Relaxed point defects in BaB2Se6 (Cmce)

Each is one defect in a periodic cell, named by the atoms that it adds and removes. Nearby atoms may have rearranged, and its site needn't be the most stable one. Unless it was free, the lattice is the bulk crystal's, which may come from another functional.

One interstitial B atom (B13Ba6Se36, charge +1), loosely relaxed in r2SCAN:
55
Lattice="0 0 -10.5152 -11.3975 0 0 -5.6987 11.5733 0" pbc="T T T"
B -4.512 0.111 -10.492
B -7.119 0.025 -10.373
B -4.532 7.71 -10.357
Ba -11.324 8.042 -10.399
Se -2.38 2.515 -9.684
Se -8.121 6.378 -9.579
Se -9.171 2.682 -9.545
Se -9.058 10.288 -9.534
Se -3.955 5.918 -9.421
Se -13.797 10.135 -9.368
Se -5.791 0.9 -9.057
Se -12.125 5.087 -9.123
Se -5.86 8.652 -9.11
B -13.688 5.988 -8.378
Se -11.062 8.503 -6.91
Se -13.99 6.794 -6.677
Se -11.23 0.742 -6.614
Se -5.359 4.65 -6.273
Se -8.657 6.223 -6.293
Se -7.756 10.058 -6.176
Se -14.6 10.203 -6.187
Se -7.824 2.424 -6.144
Se -3.195 2.366 -6.014
B -12.471 7.736 -5.635
B -9.851 7.654 -5.452
Ba -11.245 11.537 -5.277
B -9.917 0.023 -5.16
B -6.771 11.5 -5.167
Ba -11.202 3.695 -5.094
B -6.788 3.824 -5.068
Ba -5.563 7.708 -5.042
B -4.119 3.771 -4.832
Se -13.49 9.048 -4.43
Se -8.903 9.073 -4.34
Se -2.204 1.26 -4.174
Se -8.823 1.442 -4.218
Se -8.013 5.24 -4.224
Se -11.276 6.834 -4.214
Se -2.727 4.978 -3.936
Se -5.456 10.802 -3.691
Se -5.599 2.979 -3.608
Se -11.483 3.257 -1.563
Se -2.966 5.097 -1.423
Se -5.759 7.059 -1.399
Se -11.556 10.935 -1.38
Se -3.409 1.449 -1.017
Se -9.28 5.537 -0.987
Se -8.245 9.259 -1.004
Se -8.337 1.35 -0.871
Se -14.589 8.923 -0.753
Ba -5.913 3.742 -0.379
B -9.966 3.826 -0.445
B -12.98 4.041 -0.271
Ba -0.121 0.038 -0.176
B -7.1 7.857 -0.046

One interstitial B atom (B13Ba6Se36, charge +3), loosely relaxed in r2SCAN:
55
Lattice="0 0 -10.5152 -11.3975 0 0 -5.6987 11.5733 0" pbc="T T T"
B -7.151 0.024 -10.47
Ba -5.735 3.748 -10.34
Ba -11.313 7.936 -10.289
Se -2.386 2.21 -9.711
Se -9.176 2.577 -9.578
Se -8.214 6.218 -9.645
Se -9.023 10.188 -9.585
Se -13.994 10.171 -9.542
B -13.344 5.532 -9.283
Se -5.793 8.418 -9.289
Se -5.812 0.695 -9.038
Se -11.748 4.453 -8.891
Se -14.353 6.664 -8.093
Se -5.655 4.692 -6.795
Se -11.258 0.789 -6.716
Se -11.226 8.618 -6.703
Se -3.16 2.5 -6.362
Se -7.879 2.399 -6.26
Se -8.93 6.288 -6.284
Se -14.743 10.067 -6.279
Se -7.941 10.209 -6.261
Se -13.13 6.156 -6.029
B -4.285 3.905 -5.444
B -1.18 0.073 -5.282
B -6.876 3.895 -5.32
B -9.941 7.753 -5.308
B -15.69 11.563 -5.284
Ba -5.497 0.114 -5.223
B -12.463 7.922 -5.229
Ba -10.978 3.64 -5.09
Ba -5.84 7.801 -5.139
Se -2.3 1.517 -4.372
Se -3.319 5.361 -4.405
Se -8.763 1.314 -4.322
Se -8.031 5.266 -4.343
Se -13.747 9.138 -4.335
Se -8.877 9.178 -4.327
Se -5.514 3.231 -3.901
Se -11.24 7.018 -3.845
Se -5.61 10.897 -3.811
Se -11.466 2.99 -1.616
Se -5.839 6.931 -1.594
Se -11.595 10.797 -1.407
Se -3.543 1.355 -1.085
Se -8.238 9.122 -1.054
Se -9.401 5.426 -1.037
Se -14.614 9.004 -1.029
Se -8.159 1.505 -0.949
Se -13.866 5.308 -0.633
B -4.786 8.07 -0.4
B -10.206 3.812 -0.284
B -12.762 3.628 -0.179
Ba -5.725 11.526 -0.192
B -7.182 7.646 -0.127
B -10.253 11.537 -0.009

One interstitial B atom (B13Ba6Se36, charge -1), loosely relaxed in r2SCAN:
55
Lattice="0 0 -10.5152 -11.3975 0 0 -5.6987 11.5733 0" pbc="T T T"
B -4.243 0.082 -10.393
B -2.368 2.834 -10.022
Se -3.273 6.518 -9.72
Se -13.627 10.248 -9.66
Se -8.992 2.521 -9.592
Se -7.842 6.346 -9.573
Se -9.123 10.03 -9.451
Se -11.363 4.698 -9.203
Se -5.573 8.686 -9.244
Se -5.625 0.926 -9.127
Se -3.289 3.506 -8.505
Se -11.344 8.4 -6.682
Se -11.462 0.676 -6.563
Se -5.751 4.515 -6.606
Se -13.609 6.11 -6.315
Se -14.815 9.921 -6.309
Se -3.247 2.129 -6.195
Se -7.912 2.205 -6.197
Se -9.095 6.047 -6.236
Se -7.947 9.98 -6.135
B -4.355 3.665 -5.323
B -10.086 7.549 -5.268
B -12.659 7.583 -5.303
B -15.791 11.388 -5.282
B -6.989 3.716 -5.184
Ba -11.506 3.679 -5.087
Ba -5.707 7.573 -5.099
B -6.997 11.444 -5.063
Ba -11.25 11.456 -5.037
Se -3.23 5.097 -4.402
Se -13.813 8.97 -4.377
Se -8.946 1.176 -4.312
Se -8.224 5.049 -4.263
Se -8.951 8.898 -4.261
Se -2.492 1.142 -4.033
Se -5.612 3.011 -3.786
Se -11.396 6.852 -3.81
Se -5.598 10.648 -3.749
Se -11.267 3.23 -1.559
Se -5.644 7.145 -1.577
Se -11.201 11.008 -1.45
Se -13.752 5.417 -1.101
Se -14.538 9.321 -1.146
Se -8.002 1.541 -1.007
Se -8.892 5.397 -0.983
Se -8.141 9.198 -0.932
Se -2.808 1.312 -0.657
Ba -11.055 0.086 -0.335
Ba -5.626 3.988 -0.179
Ba -11.399 7.788 -0.191
B -4.302 7.932 -0.201
B -6.851 0.138 -0.057
B -12.658 3.921 -0.128
B -10.031 3.98 -0.069
B -6.903 7.846 -0.069

One interstitial B atom (B13Ba6Se36, charge +2, atomic moments summing to 0.6 μB), loosely relaxed in r2SCAN:
55
Lattice="0 0 -10.5152 -11.3975 0 0 -5.6987 11.5733 0" pbc="T T T"
B -7.151 0.104 -10.476
B -10.26 11.544 -10.5
Ba -5.691 3.838 -10.287
Ba -11.306 7.95 -10.334
Se -2.338 2.177 -9.717
Se -9.194 2.608 -9.556
B -13.353 5.625 -9.552
Se -8.201 6.282 -9.629
Se -9.034 10.19 -9.576
Se -14.015 10.272 -9.564
Se -5.813 8.505 -9.293
Se -11.736 4.51 -9.056
Se -5.807 0.732 -9.02
Se -14.156 6.946 -8.492
Se -11.264 0.785 -6.691
Se -5.6 4.686 -6.708
Se -11.262 8.484 -6.676
Se -7.907 2.385 -6.272
Se -3.207 2.474 -6.282
Se -14.745 10.016 -6.261
Se -7.89 10.153 -6.252
Se -8.93 6.262 -6.228
Se -13.337 6.056 -6.047
Ba -5.556 0.018 -5.272
B -1.173 0.042 -5.265
B -6.875 3.842 -5.292
B -4.298 3.87 -5.292
B -9.96 7.723 -5.252
B -15.685 11.535 -5.283
B -12.514 7.732 -5.223
Ba -11.08 3.713 -5.067
Ba -5.73 7.731 -5.1
Se -8.783 1.307 -4.333
Se -2.307 1.453 -4.336
Se -8.006 5.225 -4.306
Se -13.733 9.063 -4.337
Se -8.887 9.171 -4.32
Se -3.278 5.271 -4.232
Se -5.583 3.116 -3.847
Se -11.231 7.024 -3.764
Se -5.591 10.865 -3.797
Se -11.39 3.007 -1.642
Se -5.813 6.961 -1.551
Se -11.606 10.828 -1.391
Se -3.566 1.361 -1.059
Se -8.249 9.172 -1.061
Se -9.329 5.433 -1.031
Se -14.623 9.081 -1.036
Se -8.108 1.626 -0.934
Se -13.914 5.162 -0.836
B -4.774 8.129 -0.375
B -12.776 3.569 -0.265
B -10.266 3.899 -0.199
Ba -17.083 11.57 -0.238
B -7.179 7.708 -0.126

One interstitial Se atom (B12Ba6Se37, charge +2), relaxed in r2SCAN:
55
Lattice="0 0 -10.5152 -11.3975 0 0 -5.6987 11.5733 0" pbc="T T T"
B -4.496 7.577 -10.459
Se -9.133 2.26 -9.693
Se -2.199 2.222 -9.617
Se -8.093 6.11 -9.639
Se -9.038 10.071 -9.566
Se -3.215 6.178 -9.497
Se -13.581 9.951 -9.508
Se -5.741 0.753 -9.211
Se -11.374 4.564 -9.212
Se -5.759 8.356 -9.08
Se -4.296 4.154 -8.501
Se -11.39 8.565 -6.651
Se -11.431 0.922 -6.634
Se -5.624 5.005 -6.573
Se -8.037 2.52 -6.401
Se -9.137 6.312 -6.284
Se -3.21 2.677 -6.245
Se -7.928 10.19 -6.205
Se -14.732 10.287 -6.183
Se -13.715 6.451 -6.117
B -7.008 3.873 -5.358
Ba -5.636 0.022 -5.263
B -1.313 0.136 -5.211
B -10.092 0.186 -5.24
B -4.324 4.069 -5.194
B -10.081 7.783 -5.246
B -12.658 7.891 -5.158
Ba -11.473 3.95 -5.119
Ba -5.563 8.043 -4.928
Se -7.939 5.406 -4.451
Se -8.942 1.631 -4.38
Se -2.558 1.475 -4.277
Se -8.937 9.167 -4.301
Se -3.272 5.453 -4.173
Se -13.757 9.343 -4.225
Se -5.686 3.15 -3.96
Se -11.361 7.095 -3.746
Se -5.664 11.086 -3.737
Se -11.446 3.035 -1.593
Se -11.363 10.771 -1.531
Se -5.692 6.849 -1.427
Se -8.297 1.09 -1.077
Se -9.024 5.167 -1.109
Se -3.282 1.323 -1.009
Se -2.521 5.086 -0.95
Se -8.115 9.04 -0.986
Se -14.565 8.808 -0.846
Ba -6.12 3.533 -0.646
B -10.135 3.751 -0.156
Ba -11.198 7.677 -0.181
Ba -5.701 11.396 -0.164
B -12.66 3.747 -0.068
B -12.699 11.427 -0.079
B -10.103 11.502 -0.052
B -7.038 7.6 -0.018

One interstitial Se atom (B12Ba6Se37, charge -2), relaxed in r2SCAN:
55
Lattice="0 0 -10.5152 -11.3975 0 0 -5.6987 11.5733 0" pbc="T T T"
B -12.654 3.826 -10.48
Ba -5.275 3.916 -10.321
Se -14.598 6.621 -9.674
Se -2.364 2.35 -9.575
Se -8.955 2.429 -9.556
Se -9.156 9.894 -9.605
Se -13.611 10.208 -9.641
Se -7.801 6.17 -9.532
Se -5.478 0.787 -9.283
Se -5.614 8.618 -9.246
Se -11.311 4.672 -9.148
Se -2.995 4.201 -7.921
Se -11.625 0.744 -6.563
Se -5.858 4.687 -6.524
Se -11.459 8.606 -6.539
Se -3.36 2.383 -6.226
Se -9.226 6.144 -6.18
Se -7.954 9.893 -6.173
Se -14.837 10.193 -6.194
Se -8.076 2.449 -6.119
Se -13.842 6.595 -6.136
Ba -11.865 3.919 -5.63
B -4.451 3.843 -5.26
B -10.246 0.033 -5.215
B -10.19 7.655 -5.209
B -7.093 3.903 -5.085
B -12.77 7.919 -5.072
B -7.185 11.457 -5.103
Ba -5.806 0.079 -5.047
Ba -5.715 7.692 -4.967
Se -9.206 1.484 -4.262
Se -3.329 5.291 -4.309
Se -8.994 8.963 -4.252
Se -8.288 5.268 -4.177
Se -13.883 9.363 -4.181
Se -2.837 0.979 -4.117
Se -11.507 6.961 -3.751
Se -5.701 3.173 -3.722
Se -5.741 10.814 -3.714
Se -11.335 10.852 -1.593
Se -5.582 6.993 -1.528
Se -11.338 3.164 -1.441
Se -2.819 0.964 -1.153
Se -14.605 9.37 -1.124
Se -7.985 1.513 -1.002
Se -13.75 5.282 -0.962
Se -8.869 5.275 -0.95
Se -8.131 8.941 -1.001
Ba -11.402 7.703 -0.308
Ba -11.247 0.083 -0.208
B -4.308 7.932 -0.209
B -9.909 11.461 -0.182
B -6.852 0.07 -0.117
B -10.009 3.885 -0.018
B -6.894 7.668 -0.046

One interstitial Se atom (B12Ba6Se37, charge +1, atomic moments summing to 0.7 μB), loosely relaxed in r2SCAN:
55
Lattice="0 0 -10.5152 -11.3975 0 0 -5.6987 11.5733 0" pbc="T T T"
Se -13.689 10.052 -9.658
Se -9.088 2.328 -9.647
Se -2.311 2.423 -9.626
Se -8.103 6.239 -9.623
Se -3.174 6.406 -9.588
Se -9.048 10.149 -9.591
Se -5.796 0.764 -9.247
Se -11.392 4.628 -9.163
Se -5.741 8.438 -9.145
Se -4.14 3.758 -8.436
Se -11.375 8.549 -6.676
Se -11.428 0.876 -6.58
Se -5.625 4.855 -6.523
Se -7.917 2.414 -6.328
Se -9.123 6.238 -6.27
Se -14.781 10.163 -6.26
Se -3.229 2.491 -6.177
Se -13.653 6.308 -6.189
Se -7.903 10.161 -6.179
B -10.067 0.067 -5.256
B -6.985 3.866 -5.275
B -10.081 7.733 -5.277
B -4.316 3.953 -5.178
B -12.655 7.796 -5.234
B -1.283 0.07 -5.131
Ba -11.306 11.56 -5.133
Ba -11.44 3.874 -5.029
Ba -5.638 7.85 -4.953
Se -8.882 1.461 -4.366
Se -8.129 5.262 -4.342
Se -8.929 9.093 -4.308
Se -13.805 9.205 -4.311
Se -3.192 5.342 -4.218
Se -2.508 1.373 -4.148
Se -5.666 3.152 -3.836
Se -11.366 7.073 -3.767
Se -5.606 10.959 -3.719
Se -11.374 10.833 -1.578
Se -11.45 3.063 -1.503
Se -5.708 6.912 -1.474
Se -8.283 1.271 -1.11
Se -9.073 5.253 -1.057
Se -14.714 9.061 -1.053
Se -3.336 1.438 -1.013
Se -13.813 5.314 -1.011
Se -8.135 9.119 -1.023
Ba -6.085 3.7 -0.537
Ba -11.299 7.736 -0.165
Ba -5.667 11.435 -0.208
B -12.731 11.516 -0.159
B -10.134 3.809 -0.077
B -12.677 3.925 -0.086
B -7.031 7.686 -0.061
B -10.129 11.565 -0.076
B -4.436 7.698 -0.046

Ba in place of one B atom (B11Ba7Se36, charge +1), loosely relaxed in r2SCAN:
54
Lattice="0 0 -10.5152 -11.3975 0 0 -5.6987 11.5733 0" pbc="T T T"
B -12.846 3.786 -10.427
B -7.035 7.767 -10.364
Se -8.702 2.781 -10.184
Ba -11.586 7.749 -10.156
Ba -0.437 0.027 -10.081
B -4.429 7.744 -10.095
Ba -5.485 4.119 -9.949
Se -8.285 6.366 -9.607
Se -9.185 10.126 -9.582
Se -6.232 0.41 -9.487
Se -2.638 2.387 -9.49
Se -3.16 6.38 -9.273
Se -13.615 10.327 -9.056
Se -11.474 4.392 -9.006
Se -5.846 8.359 -8.75
Se -11.426 0.621 -6.799
Se -11.316 8.372 -6.667
Se -5.605 4.572 -6.65
Se -7.886 2.259 -6.436
Se -8.89 6.106 -6.289
Se -3.12 2.406 -6.239
Se -14.749 9.906 -6.207
Se -7.92 10.009 -6.201
Se -13.785 6.292 -6.116
Ba -11.384 3.859 -5.463
B -15.8 11.432 -5.403
B -6.923 3.67 -5.331
B -4.287 3.772 -5.265
B -9.978 7.53 -5.307
B -12.595 7.658 -5.193
Ba -10.914 11.375 -5.233
B -6.923 11.49 -5.241
Ba -5.749 7.553 -5.139
Se -9.131 1.425 -4.591
Se -2.259 1.372 -4.282
Se -8.115 4.996 -4.314
Se -8.852 8.907 -4.302
Se -3.302 5.201 -4.202
Se -13.67 9.143 -4.239
Se -5.6 2.879 -3.953
Se -11.288 6.826 -3.861
Se -5.579 10.768 -3.817
Se -11.039 10.386 -1.895
Ba -8.066 0.287 -1.841
Se -7.4 3.214 -1.642
Se -11.605 3.071 -1.409
Se -5.579 7.05 -1.155
Se -9.556 5.73 -1.006
Se -3.78 1.445 -0.885
Se -7.934 9.245 -0.887
Se -13.829 5.354 -0.793
Se -14.859 9.268 -0.539
B -10.408 11.3 -0.223
B -10.249 4.008 -0.14

Ba in place of one Se atom (B12Ba7Se35, charge +2), loosely relaxed in r2SCAN:
54
Lattice="0 0 -10.5152 -11.3975 0 0 -5.6987 11.5733 0" pbc="T T T"
B -10.065 3.829 -10.472
B -12.715 3.868 -10.471
B -6.956 7.676 -10.512
B -4.384 7.722 -10.498
Ba -11.359 7.731 -10.4
B -12.582 11.527 -10.41
B -10.039 11.538 -10.445
Ba -5.555 3.926 -10.193
Ba -5.802 11.507 -10.173
Se -8.097 6.282 -9.579
Se -3.159 6.381 -9.565
Se -8.925 2.498 -9.457
Se -2.419 2.473 -9.501
Se -8.913 10.112 -9.533
Se -13.821 10.192 -9.549
Se -11.397 4.607 -9.063
Se -5.69 8.366 -8.999
Se -5.6 0.656 -8.945
Se -11.443 0.72 -6.808
Se -5.687 4.563 -6.733
Se -11.408 8.435 -6.716
Se -14.498 10.175 -6.362
Se -9.048 6.226 -6.254
Se -8.065 2.19 -6.224
Se -3.237 2.532 -6.198
Se -14.019 6.514 -6.179
Se -8.139 10.187 -6.215
Ba -11.742 4.241 -5.779
B -16.061 11.075 -5.741
Ba -5.513 0.049 -5.508
B -7.019 3.661 -5.388
B -1.336 0.051 -5.291
Ba -5.92 7.542 -5.35
B -10.12 7.673 -5.271
B -4.429 3.905 -5.243
B -12.722 7.796 -5.233
Se -8.115 5.108 -4.365
Se -2.222 1.557 -4.273
Se -9.045 9.11 -4.285
Se -13.7 9.341 -4.289
Se -3.454 5.388 -4.246
Se -5.587 10.751 -4.036
Se -11.449 6.94 -3.857
Se -5.685 3.044 -3.842
Ba -9.31 1.901 -3.497
Se -5.648 6.891 -1.391
Se -11.339 10.776 -1.358
Se -11.405 2.994 -1.322
Se -13.695 5.316 -0.989
Se -9.108 5.294 -0.983
Se -7.953 9.162 -0.971
Se -14.856 9.254 -0.964
Se -3.365 1.445 -0.915
Se -7.751 1.564 -0.789

Ba in place of one Se atom (B12Ba7Se35, charge +4), loosely relaxed in r2SCAN:
54
Lattice="0 0 -10.5152 -11.3975 0 0 -5.6987 11.5733 0" pbc="T T T"
B -10.088 11.417 -10.514
B -12.704 3.719 -10.4
B -10.081 3.715 -10.386
Ba -11.395 7.655 -10.383
Se -8.025 6.153 -9.558
Se -3.336 6.158 -9.553
Se -13.789 10.007 -9.566
Se -8.979 9.988 -9.562
Se -8.912 2.308 -9.489
Se -2.457 2.298 -9.508
Se -5.693 0.689 -9.135
Se -5.7 8.351 -9.147
Se -11.401 4.508 -8.974
Ba -11.385 1.764 -7.298
Se -11.401 8.445 -6.956
Se -5.725 4.388 -6.688
Se -7.824 10.431 -6.354
Se -14.995 10.476 -6.354
Se -13.596 6.232 -6.17
Se -8.22 2.486 -6.072
Se -3.183 2.464 -6.136
Se -9.17 6.279 -6.136
Ba -5.716 0.138 -5.801
Ba -5.669 7.592 -5.655
B -12.703 7.889 -5.474
B -10.116 7.915 -5.445
B -4.381 3.861 -5.186
B -7.019 3.882 -5.137
B -15.713 11.42 -4.787
B -7.119 11.406 -4.802
Se -13.661 9.406 -4.532
Se -9.175 9.443 -4.518
Se -1.962 1.613 -4.26
Se -3.406 5.399 -4.255
Se -9.49 1.618 -4.216
Se -7.988 5.437 -4.214
Ba -11.37 4.593 -3.996
Se -5.678 3.056 -3.797
Se -11.435 7.749 -3.758
Se -5.717 10.533 -3.66
Se -5.682 6.869 -1.513
Se -11.392 10.702 -1.424
Se -11.386 2.843 -1.223
Se -3.27 1.25 -0.956
Se -8.138 1.266 -0.958
Se -8.166 8.943 -1.025
Se -14.628 8.951 -1.013
Se -13.72 5.128 -0.926
Se -9.089 5.13 -0.913
Ba -5.693 11.196 -0.39
Ba -5.685 3.756 -0.168
B -6.996 7.566 -0.07
B -4.387 7.566 -0.06
B -12.696 11.437 -0.005

Ba in place of one Se atom (B12Ba7Se35, charge +3, atomic moments summing to 0.6 μB), relaxed in r2SCAN:
54
Lattice="0 0 -10.5152 -11.3975 0 0 -5.6987 11.5733 0" pbc="T T T"
B -12.702 3.855 -10.502
B -4.36 7.741 -10.503
B -10.042 11.534 -10.462
B -10.102 3.853 -10.44
B -12.583 11.537 -10.314
Ba -5.435 3.958 -10.246
Ba -5.888 11.437 -10.221
Se -8.013 6.209 -9.57
Se -14.528 6.387 -9.579
Se -8.979 10.058 -9.556
Se -2.374 2.441 -9.532
Se -13.789 10.17 -9.468
Se -9.154 2.403 -9.359
Se -11.441 4.651 -9.078
Se -5.681 8.354 -9.01
Se -5.534 0.672 -8.921
Se -11.444 0.739 -6.765
Se -5.635 4.7 -6.8
Se -11.476 8.416 -6.697
Se -7.926 2.244 -6.438
Se -3.253 2.511 -6.268
Se -9.118 6.246 -6.304
Se -8.067 10.132 -6.211
Se -14.436 10.332 -6.231
Se -14.086 6.564 -6.102
Ba -11.818 4.266 -5.729
B -7.012 3.784 -5.559
B -16.07 11.129 -5.649
Ba -11.062 11.506 -5.542
B -1.353 0.056 -5.267
B -4.443 3.891 -5.336
B -10.158 7.671 -5.274
Ba -5.923 7.565 -5.192
B -12.754 7.819 -5.162
Se -8.167 5.086 -4.459
Se -2.333 1.535 -4.294
Se -9.031 9.075 -4.292
Se -3.476 5.309 -4.223
Se -13.664 9.396 -4.196
Se -5.793 2.972 -4.01
Se -5.616 10.808 -3.959
Se -11.455 6.946 -3.821
Ba -9.114 1.843 -3.505
Se -11.353 2.986 -1.35
Se -5.612 6.924 -1.417
Se -11.407 10.857 -1.355
Se -9.04 5.205 -0.956
Se -13.718 5.287 -1.014
Se -8.009 9.081 -0.978
Se -3.328 1.411 -0.938
Se -14.801 9.288 -0.921
Se -7.789 1.604 -0.608
B -6.941 7.645 -0.001
Ba -11.377 7.741 -0.014

Ba in place of one Se atom (B12Ba7Se35, charge +1, atomic moments summing to 0.5 μB), relaxed in r2SCAN:
54
Lattice="0 0 -10.5152 -11.3975 0 0 -5.6987 11.5733 0" pbc="T T T"
B -4.341 0.001 -10.456
B -12.691 3.884 -10.476
B -10.041 3.863 -10.477
B -4.371 7.75 -10.479
Ba -11.368 7.772 -10.364
B -12.593 11.57 -10.425
Ba -0.058 0.003 -10.056
Ba -5.583 3.947 -10.137
Se -8.12 6.347 -9.588
Se -8.873 2.534 -9.481
Se -2.417 2.505 -9.503
Se -3.155 6.398 -9.546
Se -8.9 10.16 -9.54
Se -13.832 10.257 -9.518
Se -11.38 4.622 -9.058
Se -5.604 0.692 -8.955
Se -5.69 8.382 -8.988
Se -5.68 4.586 -6.756
Se -11.402 8.41 -6.771
Se -11.41 0.805 -6.641
Se -8.036 2.156 -6.283
Se -9.017 6.203 -6.3
Se -14.75 9.97 -6.322
Se -8.108 10.189 -6.26
Se -3.242 2.491 -6.24
Se -13.976 6.457 -6.21
Ba -11.708 4.168 -5.783
Ba -5.537 0.005 -5.556
B -16.008 11.195 -5.467
B -7.016 3.642 -5.434
Ba -5.86 7.62 -5.361
B -4.416 3.882 -5.29
B -10.097 7.65 -5.338
B -12.704 7.768 -5.276
B -1.347 0.023 -5.243
Se -8.123 5.061 -4.404
Se -2.36 1.488 -4.264
Se -3.412 5.331 -4.275
Se -9.042 9.08 -4.349
Se -13.676 9.278 -4.311
Se -5.682 3.016 -3.908
Se -11.414 6.913 -3.914
Se -5.773 10.692 -3.862
Ba -9.402 1.648 -3.572
Se -5.633 6.911 -1.368
Se -11.339 10.786 -1.351
Se -11.367 3 -1.306
Se -13.678 5.343 -0.979
Se -9.106 5.338 -0.992
Se -7.914 9.228 -0.975
Se -3.385 1.497 -0.919
Se -7.754 1.591 -0.851
Se -14.833 9.277 -0.935
B -6.951 7.726 0

B in place of one Ba atom (B13Ba5Se36, charge +1), loosely relaxed in r2SCAN:
54
Lattice="0 0 -10.5152 -11.3975 0 0 -5.6987 11.5733 0" pbc="T T T"
B -12.672 3.864 -10.462
B -10.105 3.881 -10.426
B -12.668 11.544 -10.335
B -10.104 11.435 -10.206
Se -1.731 1.929 -9.676
Se -9.651 1.889 -9.646
Se -7.792 6.173 -9.503
Se -3.525 6.17 -9.525
Se -13.5 9.905 -9.537
Se -9.239 9.81 -9.435
Se -5.668 8.555 -9.218
Se -11.399 4.789 -9.148
Se -5.713 0.748 -8.897
Se -11.416 0.688 -6.743
Se -5.706 4.639 -6.676
Se -11.411 8.422 -6.665
Se -8.087 2.499 -6.253
Se -3.281 2.501 -6.227
Se -13.809 6.324 -6.173
Se -8.96 6.348 -6.173
Se -14.662 10.177 -6.211
Se -8.12 10.21 -6.159
Ba -11.385 3.887 -5.576
Ba -11.424 11.56 -5.413
B -10.121 0.007 -5.278
Ba -5.705 7.79 -5.25
B -1.276 0.036 -5.223
B -6.992 3.884 -5.245
B -4.415 3.882 -5.247
B -12.702 7.723 -5.208
B -10.104 7.733 -5.212
Se -9.128 1.512 -4.343
Se -2.28 1.546 -4.297
Se -3.386 5.318 -4.25
Se -8.053 5.304 -4.243
Se -13.752 9.189 -4.247
Se -9.102 9.208 -4.228
Se -5.702 3.033 -3.845
Se -11.396 6.886 -3.812
Se -5.678 10.858 -3.803
Se -11.357 3.157 -1.56
Se -5.68 7.027 -1.562
Se -11.345 11.091 -1.438
Se -14.52 9.008 -0.983
Se -3.442 1.111 -0.907
Se -8.093 1.258 -0.885
Se -2.577 5.026 -0.896
Se -8.258 9.002 -0.93
Se -8.783 5.018 -0.845
Ba -11.395 7.726 -0.425
Ba -5.671 3.802 -0.302
B -11.401 1.888 -0.072
B -6.959 7.703 -0.068
B -4.389 7.702 -0.073

B in place of one Ba atom (B13Ba5Se36, charge +3), loosely relaxed in r2SCAN:
54
Lattice="0 0 -10.5152 -11.3975 0 0 -5.6987 11.5733 0" pbc="T T T"
B -10.166 4.039 -10.478
Ba -11.433 7.778 -10.463
Ba -5.363 3.88 -10.387
B -7.002 0.015 -10.33
B -12.711 3.854 -10.169
B -4.373 0.135 -10.08
Se -9.679 2.068 -10.015
Se -7.924 6.211 -9.798
B -7.438 9.565 -9.827
Se -14.618 6.551 -9.598
Se -13.894 10.176 -9.547
Se -2.446 2.568 -9.151
Se -5.886 8.504 -9.173
Se -11.302 4.755 -8.957
Se -5.83 0.828 -8.824
Se -8.85 10.349 -8.739
Se -11.372 0.809 -6.761
Se -11.475 8.474 -6.828
Se -5.64 4.546 -6.714
Se -8.873 6.403 -6.382
Se -14.661 10.107 -6.354
Se -8.153 2.506 -6.295
Se -13.752 6.207 -6.246
Se -3.335 2.343 -6.094
Se -7.673 10.123 -6.087
Ba -11.275 3.935 -5.473
B -10.093 7.737 -5.477
Ba -6.009 0.086 -5.381
B -15.771 11.521 -5.414
B -7.013 3.891 -5.299
B -12.687 7.693 -5.336
B -1.18 0.251 -5.213
B -4.416 3.803 -5.204
Ba -5.427 7.516 -5.205
Se -9.235 9.326 -4.506
Se -9.06 1.406 -4.374
Se -8.069 5.382 -4.394
Se -13.803 9.113 -4.372
Se -3.24 5.196 -4.271
Se -2.304 1.492 -4.148
Se -11.305 6.991 -3.965
Se -5.653 10.736 -3.98
Se -5.789 3.115 -3.815
Se -5.454 6.807 -1.66
Se -7.865 9.159 -1.153
Se -11.472 2.853 -1.093
Se -9.035 5.168 -1.105
Se -14.775 9.381 -1.091
Se -11.207 10.871 -1.064
Se -7.918 1.521 -0.947
Se -13.697 5.228 -0.883
Se -3.216 1.415 -0.557
B -6.87 7.531 -0.388
B -4.302 7.813 -0.323

B in place of one Ba atom (B13Ba5Se36, charge -1), relaxed in r2SCAN:
54
Lattice="0 0 -10.5152 -11.3975 0 0 -5.6987 11.5733 0" pbc="T T T"
B -4.333 0.013 -10.457
B -6.94 0.007 -10.448
B -10.111 3.838 -10.403
B -6.607 10.553 -10.366
B -12.698 3.833 -10.333
Ba -5.651 3.825 -10.261
Ba -11.589 7.702 -10.291
Se -8.057 6.345 -9.633
Se -3.389 6.413 -9.563
Se -8.814 10.12 -9.603
Se -13.816 10.182 -9.572
Se -8.833 2.539 -9.503
Se -2.519 2.506 -9.408
Se -5.735 8.62 -9.295
Se -5.628 0.632 -8.945
Se -11.382 4.567 -8.899
Se -11.419 8.442 -6.765
Se -11.411 0.72 -6.698
Se -5.698 4.626 -6.664
Se -8.962 6.262 -6.278
Se -14.736 10.119 -6.252
Se -8.089 2.413 -6.221
Se -3.294 2.404 -6.192
Se -13.805 6.251 -6.242
Se -7.996 10.127 -6.23
Ba -11.395 3.784 -5.323
B -12.696 7.675 -5.311
B -10.107 7.666 -5.349
B -15.826 11.541 -5.262
Ba -11.413 11.57 -5.34
B -7 3.836 -5.25
B -4.402 3.832 -5.24
B -6.958 11.561 -5.218
Ba -5.684 7.719 -5.104
Se -9.098 9.122 -4.361
Se -9.036 1.387 -4.284
Se -8.103 5.27 -4.295
Se -3.319 5.263 -4.276
Se -13.751 9.118 -4.331
Se -2.381 1.39 -4.239
Se -11.385 6.903 -3.907
Se -5.704 3.069 -3.828
Se -5.677 10.811 -3.782
Se -5.647 6.932 -1.549
Se -11.317 10.761 -1.325
Se -11.438 3 -1.213
Se -14.606 9.203 -1.071
Se -8.033 9.163 -1.101
Se -3.404 1.532 -0.865
Se -7.846 1.553 -0.905
Se -13.66 5.304 -0.869
Se -9.245 5.349 -0.942
B -6.975 7.676 -0.152
B -4.372 7.826 -0.169
